Relaxed crystal structures

MgCd4Te5 (I-4), relaxed in r2SCAN+rVV10:
{"group": "I-4", "cell": {"a": 10.279, "c": 6.501}, "sites": [["Mg", "2a", 0, 0, 0], ["Cd", "8g", 0.2005, 0.3999, 0.0008], ["Te", "2d", 0, 0.5, 0.75], ["Te", "8g", 0.0988, 0.1978, 0.2469]]}
